Relaxed structures: Fm-3m NaBr(100) on Fd-3m Ge(110)

4 cells of NaBr(100) on 3 of Ge(110), with [001] along [001]; the film is strained by +1.9% and −3.9% in the plane and +0.7% along its normal. The learned potential PET-MAD placed the film on the substrate, for up to three pairs of terminations. DFT then relaxed up to 6 Å on each side of the interface, with the rest of the substrate held and the rest of the film rigid, and the same atoms of each slab alone.

The interface (28 Br, 66 Ge, 6 H and 28 Na atoms), relaxed in r2SCAN+rVV10:
128
Lattice="0 5.658 0 -12.0024 0 0 0 0 56" pbc="T T F"
H -11.991 1.942 6.714
H -7.991 1.942 6.714
H -3.99 1.942 6.714
H -10.001 5.136 6.71
H -6 5.136 6.71
H -1.999 5.136 6.71
Ge -11.999 2.852 7.956
Ge -7.998 2.852 7.956
Ge -3.997 2.852 7.956
Ge -9.998 4.229 7.956
Ge -5.997 4.229 7.956
Ge -1.997 4.229 7.956
Ge -9.998 0.001 9.927
Ge -5.998 0.001 9.927
Ge -1.997 0.001 9.927
Ge -11.998 1.418 9.927
Ge -7.998 1.418 9.927
Ge -3.997 1.418 9.927
Ge -12.001 2.829 11.93
Ge -8 2.829 11.93
Ge -3.999 2.829 11.93
Ge -9.999 4.246 11.929
Ge -5.999 4.246 11.929
Ge -1.998 4.246 11.929
Ge -10.002 0 13.93
Ge -6.001 0 13.93
Ge -2 0 13.93
Ge -8.002 1.415 13.93
Ge -4.001 1.415 13.93
Ge 0 1.415 13.93
Ge -8.002 2.829 15.931
Ge -4.001 2.829 15.931
Ge 0 2.829 15.931
Ge -10.002 4.244 15.931
Ge -6.001 4.244 15.931
Ge -2 4.244 15.931
Ge -10.002 0 17.931
Ge -6.001 0 17.931
Ge -2 0 17.931
Ge -8.002 1.415 17.931
Ge -4.001 1.415 17.931
Ge 0 1.415 17.931
Ge -8.002 2.829 19.931
Ge -4.001 2.829 19.931
Ge 0 2.829 19.931
Ge -10.002 4.244 19.931
Ge -6.001 4.244 19.931
Ge -2 4.244 19.931
Ge -10.002 0 21.932
Ge -6.001 0 21.932
Ge -2 0 21.932
Ge -8.002 1.415 21.932
Ge -4.001 1.415 21.932
Ge 0 1.415 21.932
Ge -8.002 2.844 23.922
Ge -4.007 2.849 23.917
Ge -10.01 4.243 23.936
Ge -2 4.248 23.94
Ge -0.004 2.812 23.954
Ge -6.005 4.271 23.958
Ge -8.022 1.408 25.938
Ge -3.993 1.421 25.935
Ge -6.003 0.015 25.981
Ge -0.004 1.354 25.97
Ge -9.989 5.602 25.971
Ge -2.027 5.614 25.973
Ge -8.028 3.267 27.49
Ge -3.998 3.271 27.498
Ge -0.014 3.146 27.619
Ge -10.018 4.493 28.233
Ge -6.014 4.493 28.207
Ge -2.006 4.5 28.228
Br -0.14 2.024 30.498
Na -0.192 4.854 31.195
Na -9.172 1.975 31.367
Br -6.204 2.008 31.352
Na -3.227 1.98 31.363
Na -6.198 4.844 31.38
Br -9.195 4.809 31.617
Br -3.198 4.814 31.579
Na -6.21 1.988 34.309
Br -0.207 4.819 34.289
Br -9.255 1.982 34.405
Br -3.155 1.983 34.394
Na -0.202 1.99 34.445
Na -9.189 4.81 34.439
Br -6.201 4.818 34.431
Na -3.222 4.811 34.42
Na -9.206 1.985 37.361
Br -6.205 1.985 37.361
Na -3.205 1.985 37.361
Br -0.204 1.985 37.361
Br -9.206 4.814 37.361
Na -6.205 4.814 37.361
Br -3.205 4.814 37.361
Na -0.204 4.814 37.361
Br -9.206 1.985 40.326
Na -6.205 1.985 40.326
Br -3.205 1.985 40.326
Na -0.204 1.985 40.326
Na -9.206 4.814 40.326
Br -6.205 4.814 40.326
Na -3.205 4.814 40.326
Br -0.204 4.814 40.326
Na -9.206 1.985 43.292
Br -6.205 1.985 43.292
Na -3.205 1.985 43.292
Br -0.204 1.985 43.292
Br -9.206 4.814 43.292
Na -6.205 4.814 43.292
Br -3.205 4.814 43.292
Na -0.204 4.814 43.292
Br -9.204 1.987 46.239
Br -3.203 1.987 46.239
Br -6.203 4.816 46.239
Br -0.202 4.816 46.239
Na -6.192 1.99 46.276
Na -0.191 1.99 46.276
Na -9.193 4.819 46.276
Na -3.192 4.819 46.276
Na -9.199 1.987 49.148
Na -3.198 1.987 49.148
Na -6.199 4.816 49.148
Na -0.197 4.816 49.148
Br -6.199 1.986 49.288
Br -0.198 1.986 49.288
Br -9.2 4.815 49.288
Br -3.199 4.815 49.288

The strained slab of Fm-3m NaBr(100) alone (28 Br and 28 Na atoms), relaxed in r2SCAN+rVV10:
56
Lattice="0 5.658 0 -12.0024 0 0 0 0 32" pbc="T T F"
Br -6.22 1.964 7.049
Br -0.221 1.967 7.05
Br -9.22 4.801 7.037
Br -3.223 4.795 7.046
Na -9.224 1.972 7.187
Na -3.227 1.969 7.19
Na -6.229 4.79 7.186
Na -0.224 4.799 7.181
Na -6.225 1.968 10.047
Na -0.227 1.967 10.043
Na -9.23 4.798 10.043
Na -3.223 4.793 10.044
Br -9.228 1.968 10.087
Br -3.228 1.965 10.09
Br -6.229 4.795 10.09
Br -0.225 4.795 10.086
Na -9.234 1.967 13.036
Br -6.234 1.967 13.036
Na -3.233 1.967 13.036
Br -0.233 1.967 13.036
Br -9.234 4.796 13.036
Na -6.234 4.796 13.036
Br -3.233 4.796 13.036
Na -0.233 4.796 13.036
Br -9.234 1.967 16.001
Na -6.234 1.967 16.001
Br -3.233 1.967 16.001
Na -0.233 1.967 16.001
Na -9.234 4.796 16.001
Br -6.234 4.796 16.001
Na -3.233 4.796 16.001
Br -0.233 4.796 16.001
Na -9.234 1.967 18.967
Br -6.234 1.967 18.967
Na -3.233 1.967 18.967
Br -0.233 1.967 18.967
Br -9.234 4.796 18.967
Na -6.234 4.796 18.967
Br -3.233 4.796 18.967
Na -0.233 4.796 18.967
Br -9.232 1.969 21.914
Br -3.231 1.969 21.914
Br -6.232 4.798 21.914
Br -0.23 4.798 21.914
Na -6.221 1.972 21.951
Na -0.219 1.972 21.951
Na -9.221 4.801 21.951
Na -3.22 4.801 21.951
Na -9.228 1.969 24.823
Na -3.226 1.969 24.823
Na -6.227 4.798 24.823
Na -0.226 4.798 24.823
Br -6.228 1.968 24.963
Br -0.226 1.968 24.963
Br -9.228 4.797 24.963
Br -3.227 4.797 24.963
